Relaxed structures: R-3c AlF3(0001) on P4/nmm LaCuOSe(101)

4 cells of AlF3(0001) on 2 of LaCuOSe(101), with [1-100] along [010]; the film is strained by +0.5% and −2.6% in the plane and +0.4% along its normal. The learned potential PET-MAD placed the film on the substrate, for up to three pairs of terminations. DFT then relaxed up to 6 Å on each side of the interface, with the rest of the substrate held and the rest of the film rigid, and the same atoms of each slab alone.

The interface (36 Al, 20 Cu, 108 F, 20 La, 20 O and 20 Se atoms), relaxed in r2SCAN+rVV10:
224
Lattice="8.0851 0 0 0 9.6371 0 0 0 51.2" pbc="T T F"
Se 0.004 3.301 6.796
Se 4.047 3.301 6.796
O 4.041 6.851 7.414
O 8.084 6.851 7.414
Cu 2.025 2.529 7.741
Cu 6.067 2.529 7.741
La 2.013 5.767 7.839
La 6.056 5.767 7.839
La 4.04 8.778 8.711
La 8.083 8.778 8.711
O 2.02 7.721 9.178
O 6.063 7.721 9.178
Cu 0.005 2.937 9.282
Cu 4.048 2.937 9.282
Se 2.027 1.472 9.904
Se 6.07 1.472 9.904
Se 0 5.095 10.438
Se 4.043 5.095 10.438
Cu 2.02 3.709 11.031
Cu 6.062 3.709 11.031
O 0 8.502 11.031
O 4.043 8.502 11.031
La 2.021 7.404 11.579
La 6.063 7.404 11.579
La 0 0.853 12.361
La 4.043 0.853 12.361
Cu 0 4.55 12.879
Cu 4.043 4.55 12.879
O 2.021 9.368 12.879
O 6.064 9.368 12.879
Se 2.021 3.215 13.496
Se 6.064 3.215 13.496
Se 0 6.732 14.097
Se 4.043 6.732 14.097
O 0 0.579 14.714
O 4.043 0.579 14.714
Cu 2.021 5.398 14.714
Cu 6.064 5.398 14.714
La 2.021 9.095 15.232
La 6.064 9.095 15.232
La 0 2.549 16.03
La 4.043 2.549 16.03
O 2.021 1.427 16.549
O 6.064 1.427 16.549
Cu 0 6.246 16.549
Cu 4.043 6.246 16.549
Se 2.021 4.911 17.166
Se 6.064 4.911 17.166
Se 0 8.428 17.767
Se 4.043 8.428 17.767
O 0 2.275 18.384
O 4.043 2.275 18.384
Cu 2.021 7.093 18.384
Cu 6.064 7.093 18.384
La 2.021 1.153 18.902
La 6.064 1.153 18.902
La 0.007 4.163 19.771
La 4.019 4.159 19.79
Cu 0.062 7.892 20.184
Cu 4.031 7.904 20.179
O 2.025 3.07 20.302
O 6.048 3.11 20.308
Se 2.037 6.51 20.852
Se 6.079 6.638 20.852
Se 0.052 0.512 21.254
Se 4.045 0.531 21.285
Cu 2.084 8.776 21.816
Cu 6.136 8.802 21.996
O 0.078 3.824 22.16
O 3.913 3.872 22.26
La 1.99 2.698 22.784
La 6.045 2.825 22.762
La 4.135 5.926 23.339
La 0.043 5.802 23.361
Cu 0.194 9.213 23.464
Cu 4.098 9.261 23.494
O 6.089 5.004 23.655
Se 2.118 8.122 24.305
Se 6.234 0.145 24.428
O 1.656 4.481 24.485
F 2.157 1.298 25.038
F 7.309 2.94 25.024
F 4.781 2.698 25.073
F 4.936 7.283 25.247
F 7.416 6.953 25.303
F 3.761 5.186 25.516
Al 6.125 2.306 26.128
Al 2.253 4.605 26.147
Al 2.105 9.605 26.197
Al 6.134 7.088 26.435
F 1.035 3.625 27.079
F 1.775 6.088 27.075
F 3.532 9.042 27.103
F 5.063 1.332 27.243
F 7.498 1.711 27.218
F 5.922 3.754 27.207
F 0.995 8.523 27.16
F 6.005 8.586 27.322
F 1.897 1.237 27.406
F 5.041 6.103 27.404
F 3.375 3.992 27.461
F 7.405 6.483 27.548
Al 0.754 2.281 28.285
Al 0.806 7.057 28.294
Al 4.828 9.538 28.306
Al 4.808 4.601 28.353
F 3.684 0.793 29.344
F 7.755 3.252 29.305
F 2.191 7.58 29.273
F 4.594 8.046 29.322
F 6.159 0.387 29.393
F 0.533 0.84 29.367
F 2.114 2.791 29.376
F 4.663 3.154 29.397
F 6.166 5.158 29.404
F 0.637 5.616 29.388
F 3.703 5.577 29.41
F 7.84 8.061 29.376
Al 3.488 2.257 30.409
Al 7.554 4.676 30.408
Al 3.511 7.071 30.401
Al 7.545 9.499 30.411
F 2.391 1.307 31.451
F 7.336 1.309 31.456
F 4.863 1.728 31.453
F 3.294 3.718 31.456
F 6.434 3.716 31.451
F 0.821 4.138 31.453
F 2.391 6.125 31.451
F 7.336 6.127 31.456
F 4.863 6.547 31.453
F 3.294 8.536 31.456
F 6.434 8.534 31.451
F 0.821 8.956 31.453
Al 6.211 2.259 32.498
Al 2.168 4.668 32.498
Al 6.211 7.078 32.498
Al 2.168 9.487 32.498
F 3.518 0.378 33.541
F 1.044 0.802 33.541
F 5.985 0.802 33.544
F 7.56 2.787 33.541
F 1.942 3.212 33.544
F 5.087 3.211 33.541
F 3.518 5.196 33.541
F 1.044 5.62 33.541
F 5.985 5.621 33.544
F 7.56 7.605 33.541
F 1.942 8.03 33.544
F 5.087 8.03 33.541
Al 0.821 2.259 34.587
Al 4.863 4.668 34.587
Al 0.821 7.078 34.587
Al 4.863 9.487 34.587
F 4.641 1.309 35.633
F 7.781 1.307 35.628
F 2.168 1.728 35.63
F 0.599 3.718 35.633
F 3.739 3.716 35.628
F 6.211 4.138 35.63
F 4.641 6.127 35.633
F 7.781 6.125 35.628
F 2.168 6.547 35.63
F 0.599 8.536 35.633
F 3.739 8.534 35.628
F 6.211 8.956 35.63
Al 3.515 2.259 36.675
Al 7.558 4.668 36.675
Al 3.515 7.078 36.675
Al 7.558 9.487 36.675
F 0.823 0.378 37.717
F 3.29 0.802 37.721
F 6.434 0.802 37.718
F 4.865 2.787 37.717
F 2.392 3.211 37.718
F 7.333 3.212 37.721
F 0.823 5.196 37.717
F 3.29 5.621 37.721
F 6.434 5.62 37.718
F 4.865 7.605 37.717
F 2.392 8.03 37.718
F 7.333 8.03 37.721
Al 6.228 2.262 38.779
Al 2.176 4.665 38.757
Al 6.228 7.081 38.779
Al 2.176 9.483 38.757
F 1.972 1.308 39.786
F 5.092 1.328 39.827
F 5.996 3.73 39.812
F 1.038 3.757 39.835
F 3.538 4.132 39.785
F 1.972 6.126 39.786
F 5.092 6.147 39.827
F 5.996 8.549 39.812
F 1.038 8.576 39.835
F 3.538 8.951 39.785
F 7.594 1.772 39.871
F 7.594 6.59 39.871
Al 0.945 2.286 40.873
Al 4.852 4.681 40.853
Al 0.945 7.105 40.873
Al 4.852 9.5 40.853
F 6.281 0.388 41.843
F 2.327 2.783 41.809
F 6.281 5.206 41.843
F 2.327 7.602 41.809
F 3.731 0.756 41.932
F 4.714 3.288 41.947
F 3.731 5.575 41.932
F 4.714 8.106 41.947
F 0.715 0.84 41.992
F 7.888 3.17 42.022
F 0.715 5.659 41.992
F 7.888 7.988 42.022
Al 7.612 4.694 42.804
Al 7.612 9.513 42.804
Al 3.788 2.191 43.034
Al 3.788 7.009 43.034
F 5.196 1.721 43.813
F 5.196 6.54 43.813
F 2.709 2.583 44.224
F 2.709 7.401 44.224
F 7.631 4.694 44.416
F 7.631 9.512 44.416

The strained slab of R-3c AlF3(0001) alone (36 Al and 108 F atoms), relaxed in r2SCAN+rVV10:
144
Lattice="8.0851 0 0 0 9.6371 0 0 0 33.6" pbc="T T F"
F 2.137 4.689 6.986
F 2.104 9.497 6.989
F 7.156 2.266 7.234
F 7.119 6.893 7.224
F 4.558 2.785 7.604
F 4.576 7.635 7.599
Al 5.98 2.364 8.381
Al 5.975 7.151 8.381
Al 2.116 4.638 8.592
Al 2.121 9.455 8.595
F 5.046 1.219 9.431
F 1.84 1.338 9.379
F 0.936 3.666 9.397
F 5.026 6.038 9.437
F 1.833 6.155 9.383
F 0.936 8.482 9.397
F 6.011 3.764 9.504
F 3.455 4.132 9.54
F 6.019 8.569 9.495
F 3.46 8.946 9.54
F 7.407 1.692 9.599
F 7.398 6.517 9.613
Al 0.698 2.223 10.517
Al 4.875 4.663 10.545
Al 0.695 7.04 10.522
Al 4.884 9.48 10.535
F 2.135 2.739 11.515
F 2.134 7.554 11.515
F 6.193 0.378 11.615
F 0.605 0.768 11.58
F 3.73 0.794 11.565
F 4.625 3.2 11.574
F 7.761 3.209 11.597
F 6.188 5.203 11.618
F 0.608 5.582 11.577
F 3.728 5.609 11.577
F 4.622 8.017 11.566
F 7.767 8.027 11.608
Al 3.497 2.252 12.608
Al 7.551 4.666 12.633
Al 3.498 7.073 12.61
Al 7.553 9.485 12.636
F 2.393 1.303 13.667
F 7.338 1.305 13.672
F 4.865 1.724 13.669
F 3.295 3.714 13.672
F 6.435 3.712 13.667
F 0.822 4.133 13.669
F 2.393 6.121 13.667
F 7.338 6.123 13.672
F 4.865 6.543 13.669
F 3.295 8.532 13.672
F 6.435 8.53 13.667
F 0.822 8.952 13.669
Al 6.212 2.255 14.714
Al 2.17 4.664 14.714
Al 6.212 7.074 14.714
Al 2.17 9.483 14.714
F 3.519 0.374 15.756
F 1.046 0.798 15.757
F 5.987 0.798 15.76
F 7.562 2.783 15.756
F 1.944 3.208 15.76
F 5.088 3.207 15.757
F 3.519 5.192 15.756
F 1.046 5.616 15.757
F 5.987 5.617 15.76
F 7.562 7.601 15.756
F 1.944 8.026 15.76
F 5.088 8.026 15.757
Al 0.822 2.255 16.803
Al 4.865 4.665 16.803
Al 0.822 7.074 16.803
Al 4.865 9.483 16.803
F 4.643 1.305 17.849
F 7.783 1.303 17.844
F 2.17 1.724 17.846
F 0.6 3.714 17.849
F 3.74 3.712 17.844
F 6.212 4.133 17.846
F 4.643 6.123 17.849
F 7.783 6.121 17.844
F 2.17 6.543 17.846
F 0.6 8.532 17.849
F 3.74 8.53 17.844
F 6.212 8.952 17.846
Al 3.517 2.255 18.891
Al 7.56 4.664 18.891
Al 3.517 7.074 18.891
Al 7.56 9.483 18.891
F 0.824 0.374 19.933
F 3.292 0.798 19.936
F 6.436 0.798 19.934
F 4.867 2.783 19.933
F 2.393 3.207 19.934
F 7.334 3.208 19.936
F 0.824 5.192 19.933
F 3.292 5.617 19.936
F 6.436 5.616 19.934
F 4.867 7.601 19.933
F 2.393 8.026 19.934
F 7.334 8.026 19.936
Al 6.229 2.258 20.995
Al 2.178 4.661 20.972
Al 6.229 7.077 20.995
Al 2.178 9.479 20.972
F 1.973 1.304 22.002
F 5.094 1.324 22.043
F 5.998 3.726 22.028
F 3.539 4.128 22.001
F 1.973 6.122 22.002
F 5.094 6.143 22.043
F 5.998 8.545 22.028
F 3.539 8.947 22.001
F 7.596 1.768 22.087
F 1.04 3.753 22.051
F 7.596 6.587 22.087
F 1.04 8.572 22.051
Al 0.947 2.282 23.089
Al 4.853 4.677 23.069
Al 0.947 7.101 23.089
Al 4.853 9.496 23.069
F 2.329 2.779 24.024
F 2.329 7.598 24.024
F 6.282 0.384 24.059
F 3.732 0.752 24.148
F 6.282 5.202 24.059
F 3.732 5.571 24.148
F 0.717 0.836 24.208
F 7.89 3.166 24.238
F 4.716 3.284 24.163
F 0.717 5.655 24.208
F 7.89 7.984 24.238
F 4.716 8.102 24.163
Al 7.614 4.69 25.02
Al 7.614 9.509 25.02
Al 3.789 2.187 25.25
Al 3.789 7.005 25.25
F 5.198 1.717 26.029
F 5.198 6.536 26.029
F 2.711 2.579 26.439
F 2.711 7.397 26.439
F 7.633 4.69 26.632
F 7.633 9.508 26.632

The interface (36 Al, 20 Cu, 108 F, 20 La, 20 O and 20 Se atoms), relaxed in r2SCAN+rVV10:
224
Lattice="8.0851 0 0 0 9.6371 0 0 0 53.76" pbc="T T F"
Se 0.004 3.301 7.265
Se 4.047 3.301 7.265
O 4.041 6.851 7.882
O 8.084 6.851 7.882
Cu 2.025 2.529 8.21
Cu 6.067 2.529 8.21
La 2.013 5.767 8.308
La 6.056 5.767 8.308
La 4.04 8.778 9.18
La 8.083 8.778 9.18
O 2.02 7.721 9.647
O 6.063 7.721 9.647
Cu 0.005 2.937 9.751
Cu 4.048 2.937 9.751
Se 2.027 1.472 10.373
Se 6.07 1.472 10.373
Se 0 5.095 10.907
Se 4.043 5.095 10.907
Cu 2.02 3.709 11.5
Cu 6.062 3.709 11.5
O 0 8.502 11.5
O 4.043 8.502 11.5
La 2.021 7.404 12.047
La 6.063 7.404 12.047
La 0 0.853 12.83
La 4.043 0.853 12.83
Cu 0 4.55 13.348
Cu 4.043 4.55 13.348
O 2.021 9.368 13.348
O 6.064 9.368 13.348
Se 2.021 3.215 13.965
Se 6.064 3.215 13.965
Se 0 6.732 14.566
Se 4.043 6.732 14.566
O 0 0.579 15.183
O 4.043 0.579 15.183
Cu 2.021 5.398 15.183
Cu 6.064 5.398 15.183
La 2.021 9.095 15.701
La 6.064 9.095 15.701
La 0 2.549 16.5
La 4.043 2.549 16.5
O 2.021 1.427 17.018
O 6.064 1.427 17.018
Cu 0 6.246 17.018
Cu 4.043 6.246 17.018
Se 2.021 4.911 17.634
Se 6.064 4.911 17.634
Se 0 8.428 18.236
Se 4.043 8.428 18.236
O 0 2.275 18.853
O 4.043 2.275 18.853
Cu 2.021 7.093 18.853
Cu 6.064 7.093 18.853
La 2.021 1.153 19.371
La 6.064 1.153 19.371
La 8.067 4.216 20.204
La 4.054 4.216 20.278
Cu 8.072 7.803 20.633
Cu 4.023 7.871 20.698
O 2.041 3.113 20.79
O 6.037 3.108 20.779
Se 2.009 6.464 21.245
Se 6.061 6.493 21.285
Se 4.038 0.543 21.78
Se 8.076 0.544 21.776
Cu 1.929 8.646 22.246
Cu 6.074 8.756 22.174
O 8.053 3.892 22.628
O 4.056 3.824 22.938
La 2.024 2.791 23.09
La 6.053 2.755 23.155
Cu 3.965 8.749 23.651
Cu 8.046 8.953 23.795
La 0.073 5.868 23.856
O 1.882 4.64 24.54
Se 5.971 8.01 24.605
Se 1.988 8.221 24.73
O 6.22 4.452 24.905
F 6.666 1.261 25.231
La 3.755 5.536 25.16
F 7.816 5.968 26.355
Al 6.475 9.553 26.368
Al 6.842 4.53 26.516
F 0.356 3.817 27.096
F 4.02 7.315 27.065
F 7.928 0.43 27.258
F 5.239 0.725 27.303
F 3.694 2.784 27.3
F 6.199 3.073 27.281
F 2.404 5.253 27.286
F 5.588 5.475 27.384
F 1.321 8.087 27.452
F 6.385 8.119 27.508
Al 4.978 2.244 28.307
Al 5.143 7.043 28.331
Al 1.267 4.632 28.39
Al 0.941 9.314 28.489
F 0.868 1.275 29.316
F 0.802 6.089 29.281
F 3.984 1.27 29.439
F 6.456 1.717 29.357
F 0.039 3.707 29.437
F 4.938 3.678 29.424
F 4.014 6.044 29.372
F 6.46 6.494 29.448
F 4.833 8.477 29.385
F 2.471 4.006 29.482
F 2.387 8.997 29.469
F 7.922 8.524 29.566
Al 7.817 2.214 30.419
Al 3.844 4.618 30.471
Al 7.81 6.986 30.489
Al 3.791 9.441 30.469
F 5.171 0.296 31.497
F 2.7 0.737 31.545
F 7.618 0.738 31.471
F 1.113 2.683 31.493
F 3.608 3.163 31.535
F 6.731 3.151 31.507
F 5.177 5.163 31.524
F 7.661 5.525 31.503
F 2.706 5.562 31.502
F 1.118 7.501 31.486
F 3.576 7.973 31.51
F 6.722 7.918 31.579
Al 2.479 2.199 32.56
Al 6.522 4.609 32.56
Al 2.479 7.018 32.56
Al 6.522 9.427 32.56
F 1.355 1.247 33.6
F 6.3 1.249 33.606
F 3.827 1.668 33.602
F 2.258 3.658 33.606
F 5.398 3.656 33.6
F 7.87 4.078 33.602
F 1.355 6.065 33.6
F 6.3 6.067 33.606
F 3.827 6.487 33.602
F 2.258 8.477 33.606
F 5.398 8.475 33.6
F 7.87 8.896 33.602
Al 5.175 2.199 34.647
Al 1.132 4.609 34.647
Al 5.175 7.018 34.647
Al 1.132 9.427 34.647
F 2.482 0.318 35.69
F 0.008 0.742 35.691
F 4.949 0.743 35.693
F 6.524 2.727 35.69
F 0.906 3.152 35.693
F 4.051 3.151 35.691
F 2.482 5.136 35.69
F 0.008 5.561 35.691
F 4.949 5.561 35.693
F 6.524 7.546 35.69
F 0.906 7.97 35.693
F 4.051 7.97 35.691
Al 7.87 2.199 36.736
Al 3.827 4.609 36.736
Al 7.87 7.018 36.736
Al 3.827 9.427 36.736
F 3.605 1.249 37.782
F 6.745 1.247 37.777
F 1.132 1.668 37.779
F 2.703 3.656 37.777
F 7.648 3.658 37.782
F 5.175 4.078 37.779
F 3.605 6.067 37.782
F 6.745 6.065 37.777
F 1.132 6.487 37.779
F 2.703 8.475 37.777
F 7.648 8.477 37.782
F 5.175 8.896 37.779
Al 2.479 2.199 38.824
Al 6.522 4.609 38.824
Al 2.479 7.018 38.824
Al 6.522 9.427 38.824
F 7.88 0.335 39.855
F 2.265 0.741 39.863
F 5.397 0.708 39.898
F 3.846 2.706 39.891
F 6.319 3.125 39.851
F 1.379 3.155 39.89
F 7.88 5.153 39.855
F 5.397 5.527 39.898
F 2.265 5.559 39.863
F 3.846 7.524 39.891
F 6.319 7.944 39.851
F 1.379 7.974 39.89
Al 5.222 2.177 40.921
Al 1.138 4.63 40.923
Al 5.222 6.996 40.921
Al 1.138 9.448 40.923
F 5.047 3.672 41.93
F 8.062 3.705 41.931
F 5.047 8.49 41.93
F 8.062 8.524 41.931
F 0.952 1.273 41.96
F 4.05 1.28 42.022
F 6.575 1.673 41.987
F 2.502 4.149 41.986
F 0.952 6.092 41.96
F 4.05 6.098 42.022
F 6.575 6.491 41.987
F 2.502 8.967 41.986
Al 3.927 4.562 42.946
Al 3.927 9.381 42.946
Al 7.983 2.257 43.041
Al 7.983 7.076 43.041
F 5.175 0.549 44.041
F 5.175 5.368 44.041
F 7.718 0.764 44.108
F 1.043 2.865 44.094
F 6.62 3.099 44.065
F 7.718 5.583 44.108
F 1.043 7.684 44.094
F 6.62 7.917 44.065
F 3.625 3.533 44.212
F 3.625 8.351 44.212
Al 6.514 4.619 44.85
Al 6.514 9.438 44.85
F 6.475 4.626 46.476
F 6.475 9.444 46.476

The strained slab of R-3c AlF3(0001) alone (36 Al and 108 F atoms), relaxed in r2SCAN+rVV10:
144
Lattice="8.0851 0 0 0 9.6371 0 0 0 35.84" pbc="T T F"
F 6.378 4.667 7.107
F 6.232 9.041 7.349
Al 6.38 4.561 8.718
Al 6.062 9.043 8.967
F 1.774 8.896 9.313
F 6.125 3.037 9.433
F 4.507 8.011 9.351
F 7.87 4.964 9.474
F 2.245 5.227 9.491
F 5.161 0.753 9.59
F 5.263 5.544 9.568
F 7.559 0.196 9.669
F 3.576 2.753 9.722
F 6.698 7.58 9.768
Al 4.91 2.228 10.593
Al 0.951 9.397 10.643
Al 1.181 4.759 10.656
Al 5.154 6.997 10.663
F 0.842 1.286 11.531
F 0.043 3.639 11.506
F 6.416 1.764 11.611
F 3.936 6.116 11.627
F 0.831 6.165 11.638
F 4.917 3.723 11.67
F 4.949 8.465 11.723
F 8.01 8.456 11.727
F 2.373 8.932 11.73
F 3.977 1.252 11.764
F 2.392 4.095 11.767
F 6.418 6.387 11.803
Al 7.807 2.223 12.64
Al 3.793 4.63 12.717
Al 3.761 9.423 12.737
Al 7.799 7.01 12.774
F 7.583 0.754 13.696
F 1.095 2.706 13.714
F 6.745 3.2 13.717
F 5.132 0.311 13.784
F 2.662 0.728 13.815
F 3.578 3.167 13.776
F 5.144 5.168 13.768
F 7.658 5.541 13.783
F 2.682 5.587 13.765
F 1.089 7.551 13.778
F 3.57 7.957 13.761
F 6.699 7.957 13.805
Al 2.456 2.215 14.812
Al 6.499 4.624 14.812
Al 2.456 7.033 14.812
Al 6.499 9.442 14.812
F 1.331 1.262 15.853
F 6.277 1.264 15.858
F 3.804 1.684 15.855
F 2.234 3.673 15.858
F 5.374 3.671 15.853
F 7.846 4.093 15.855
F 1.331 6.081 15.853
F 6.277 6.082 15.858
F 3.804 6.502 15.855
F 2.234 8.492 15.858
F 5.374 8.49 15.853
F 7.846 8.911 15.855
Al 5.151 2.214 16.9
Al 1.108 4.624 16.9
Al 5.151 7.033 16.9
Al 1.108 9.442 16.9
F 2.458 0.333 17.942
F 4.926 0.758 17.946
F 8.07 0.757 17.943
F 6.501 2.742 17.942
F 0.883 3.167 17.946
F 4.027 3.166 17.943
F 2.458 5.151 17.942
F 4.926 5.576 17.946
F 8.07 5.576 17.943
F 6.501 7.561 17.942
F 0.883 7.986 17.946
F 4.027 7.985 17.943
Al 7.846 2.215 18.989
Al 3.804 4.624 18.989
Al 7.846 7.033 18.989
Al 3.804 9.442 18.989
F 3.582 1.264 20.035
F 6.722 1.262 20.03
F 1.109 1.684 20.032
F 2.679 3.671 20.03
F 7.624 3.673 20.035
F 5.151 4.093 20.032
F 3.582 6.082 20.035
F 6.722 6.081 20.03
F 1.109 6.502 20.032
F 2.679 8.49 20.03
F 7.624 8.492 20.035
F 5.151 8.911 20.032
Al 2.456 2.214 21.077
Al 6.498 4.624 21.077
Al 2.456 7.033 21.077
Al 6.498 9.442 21.077
F 7.856 0.35 22.108
F 2.241 0.756 22.116
F 3.822 2.721 22.144
F 6.296 3.14 22.104
F 1.355 3.171 22.142
F 7.856 5.169 22.108
F 2.241 5.575 22.116
F 3.822 7.54 22.144
F 1.355 7.989 22.142
F 6.296 7.959 22.104
F 5.373 0.723 22.151
F 5.373 5.542 22.151
Al 5.198 2.192 23.174
Al 1.115 4.645 23.176
Al 5.198 7.011 23.174
Al 1.115 9.463 23.176
F 0.928 1.289 24.212
F 6.552 1.688 24.24
F 5.023 3.687 24.183
F 8.038 3.721 24.183
F 2.478 4.164 24.239
F 0.928 6.107 24.212
F 6.552 6.506 24.24
F 5.023 8.505 24.183
F 8.038 8.539 24.183
F 2.478 8.983 24.239
F 4.026 1.295 24.274
F 4.026 6.114 24.274
Al 3.904 4.578 25.199
Al 3.904 9.396 25.199
Al 7.96 2.272 25.293
Al 7.96 7.091 25.293
F 5.151 0.565 26.294
F 1.019 2.88 26.347
F 6.596 3.114 26.318
F 5.151 5.383 26.294
F 1.019 7.699 26.347
F 6.596 7.932 26.318
F 7.695 0.78 26.36
F 7.695 5.598 26.36
F 3.601 3.548 26.465
F 3.601 8.367 26.465
Al 6.491 4.635 27.103
Al 6.491 9.453 27.103
F 6.451 4.641 28.729
F 6.451 9.46 28.729

The interface (36 Al, 20 Cu, 108 F, 20 La, 20 O and 20 Se atoms), relaxed in r2SCAN+rVV10:
224
Lattice="8.0851 0 0 0 9.6371 0 0 0 51.84" pbc="T T F"
La 0.003 8.889 6.513
La 4.046 8.889 6.513
O 2.025 7.917 6.766
O 6.067 7.917 6.766
Se 2.027 1.628 7.253
Se 6.07 1.628 7.253
Cu 0.007 2.868 7.444
Cu 4.049 2.868 7.444
Se 0.003 5.173 8.005
Se 4.046 5.173 8.005
Cu 2.025 3.904 8.748
Cu 6.068 3.904 8.748
O 0.003 8.547 8.685
O 4.046 8.547 8.685
La 2.022 7.362 9.143
La 6.064 7.362 9.143
La 0 0.87 10.044
La 4.043 0.87 10.044
Cu 0.009 4.587 10.427
Cu 4.051 4.587 10.427
O 2.023 9.367 10.497
O 6.065 9.367 10.497
Se 2.027 3.224 11.126
Se 6.07 3.224 11.126
Se 0 6.732 11.722
Se 4.043 6.732 11.722
O 0 0.579 12.339
O 4.043 0.579 12.339
Cu 2.021 5.398 12.339
Cu 6.064 5.398 12.339
La 2.021 9.095 12.857
La 6.064 9.095 12.857
La 0 2.549 13.656
La 4.043 2.549 13.656
O 2.021 1.427 14.174
O 6.064 1.427 14.174
Cu 0 6.246 14.174
Cu 4.043 6.246 14.174
Se 2.021 4.911 14.791
Se 6.064 4.911 14.791
Se 0 8.428 15.392
Se 4.043 8.428 15.392
O 0 2.275 16.009
O 4.043 2.275 16.009
Cu 2.021 7.093 16.009
Cu 6.064 7.093 16.009
La 2.021 1.153 16.527
La 6.064 1.153 16.527
La 0 4.244 17.325
La 4.043 4.244 17.325
O 2.021 3.123 17.844
O 6.064 3.123 17.844
Cu 0 7.941 17.844
Cu 4.043 7.941 17.844
Se 2.021 6.607 18.46
Se 6.064 6.607 18.46
Se 0.02 0.527 18.996
Se 4.026 0.518 19.007
Cu 6.054 8.803 19.602
O 4.035 3.985 19.7
O 8.079 3.988 19.714
Cu 2.033 8.766 19.7
La 2.011 2.873 20.208
La 6.06 2.853 20.182
La 4.039 6.009 20.987
La 8.083 5.947 21.077
Cu 4.018 9.381 21.335
Cu 8.08 9.358 21.277
O 2.099 4.816 21.629
O 5.971 4.796 21.589
Se 6.102 8.159 21.985
Se 1.992 8.148 22.141
Cu 6.152 0.767 22.708
Se 3.896 1.794 22.742
Cu 1.708 0.737 22.795
Se 7.999 2.199 22.902
O 8.058 5.57 23.412
O 4.065 6.055 23.697
La 6.149 4.521 23.85
La 1.964 4.736 23.956
F 4.488 8.979 24.343
Al 4.067 7.425 24.735
F 4.102 3.525 24.808
Al 3.75 1.804 25.203
F 2.679 7.61 25.792
F 5.331 2.012 26.009
F 2.336 2.538 26.01
F 5.222 7.112 26.038
F 0.695 4.34 26.119
F 0.944 9.429 26.056
F 3.422 0.394 26.245
F 6.293 4.981 26.231
F 3.032 5.067 26.279
F 6.398 9.525 26.384
Al 2.144 8.881 27.083
Al 2.03 3.967 27.2
Al 6.132 1.21 27.36
Al 6.016 6.239 27.356
F 1.099 7.723 28.108
F 1 2.909 28.243
F 5.927 2.854 28.227
F 3.444 3.314 28.209
F 7.503 5.872 28.203
F 3.484 8.202 28.163
F 1.954 0.541 28.347
F 7.548 0.96 28.322
F 4.924 5.333 28.339
F 5.897 7.724 28.325
F 4.939 0.553 28.43
F 1.849 5.3 28.381
Al 0.812 1.487 29.34
Al 4.772 3.805 29.306
Al 0.782 6.358 29.285
Al 4.741 8.67 29.356
F 6.14 4.351 30.336
F 7.746 7.297 30.315
F 0.548 0.024 30.39
F 2.136 2.038 30.387
F 4.586 2.367 30.355
F 7.753 2.434 30.37
F 3.67 4.783 30.389
F 0.476 4.892 30.367
F 2.116 6.846 30.372
F 4.571 7.198 30.352
F 6.119 9.202 30.394
F 3.633 9.598 30.413
Al 3.463 1.465 31.421
Al 7.506 3.874 31.421
Al 3.463 6.283 31.421
Al 7.506 8.693 31.421
F 2.338 0.512 32.461
F 7.284 0.514 32.467
F 4.811 0.934 32.464
F 3.241 2.923 32.467
F 6.381 2.921 32.461
F 0.768 3.343 32.464
F 2.338 5.331 32.461
F 7.284 5.333 32.467
F 4.811 5.752 32.464
F 3.241 7.742 32.467
F 6.381 7.74 32.461
F 0.768 8.162 32.464
Al 6.158 1.465 33.508
Al 2.115 3.874 33.508
Al 6.158 6.283 33.508
Al 2.115 8.692 33.508
F 0.992 0.007 34.551
F 5.933 0.008 34.554
F 7.508 1.992 34.551
F 1.89 2.417 34.554
F 5.034 2.417 34.551
F 3.465 4.402 34.551
F 0.992 4.826 34.551
F 5.933 4.827 34.554
F 7.508 6.811 34.551
F 1.89 7.236 34.554
F 5.034 7.235 34.551
F 3.465 9.22 34.551
Al 0.768 1.465 35.597
Al 4.811 3.874 35.597
Al 0.768 6.283 35.597
Al 4.811 8.693 35.597
F 4.589 0.514 36.643
F 7.729 0.512 36.638
F 2.116 0.934 36.64
F 0.546 2.923 36.643
F 3.686 2.921 36.638
F 6.158 3.343 36.64
F 4.589 5.333 36.643
F 7.729 5.331 36.638
F 2.116 5.752 36.64
F 0.546 7.742 36.643
F 3.686 7.74 36.638
F 6.158 8.162 36.64
Al 3.463 1.465 37.685
Al 7.505 3.874 37.685
Al 3.463 6.283 37.685
Al 7.505 8.692 37.685
F 4.821 2.01 38.717
F 7.291 2.416 38.724
F 3.26 4.8 38.712
F 4.821 6.828 38.717
F 7.291 7.234 38.724
F 3.26 9.618 38.712
F 6.405 0.011 38.751
F 2.338 2.383 38.759
F 0.787 4.38 38.752
F 6.405 4.83 38.751
F 2.338 7.202 38.759
F 0.787 9.199 38.752
Al 6.164 1.486 39.784
Al 2.163 3.852 39.782
Al 6.164 6.304 39.784
Al 2.163 8.67 39.782
F 1.988 0.528 40.791
F 5.003 0.561 40.792
F 7.528 1.005 40.847
F 5.978 2.948 40.821
F 3.516 3.347 40.848
F 1.988 5.346 40.791
F 5.003 5.38 40.792
F 7.528 5.824 40.847
F 5.978 7.767 40.821
F 3.516 8.166 40.848
F 0.991 2.954 40.883
F 0.991 7.773 40.883
Al 0.868 1.419 41.807
Al 0.868 6.237 41.807
Al 4.924 3.932 41.901
Al 4.924 8.751 41.901
F 2.116 2.224 42.902
F 3.561 4.773 42.926
F 2.116 7.043 42.902
F 3.561 9.592 42.926
F 4.659 2.439 42.969
F 6.069 4.54 42.955
F 4.659 7.258 42.969
F 6.069 9.358 42.955
F 0.566 0.389 43.073
F 0.566 5.207 43.073
Al 3.455 1.475 43.711
Al 3.455 6.294 43.711
F 3.416 1.482 45.337
F 3.416 6.301 45.337
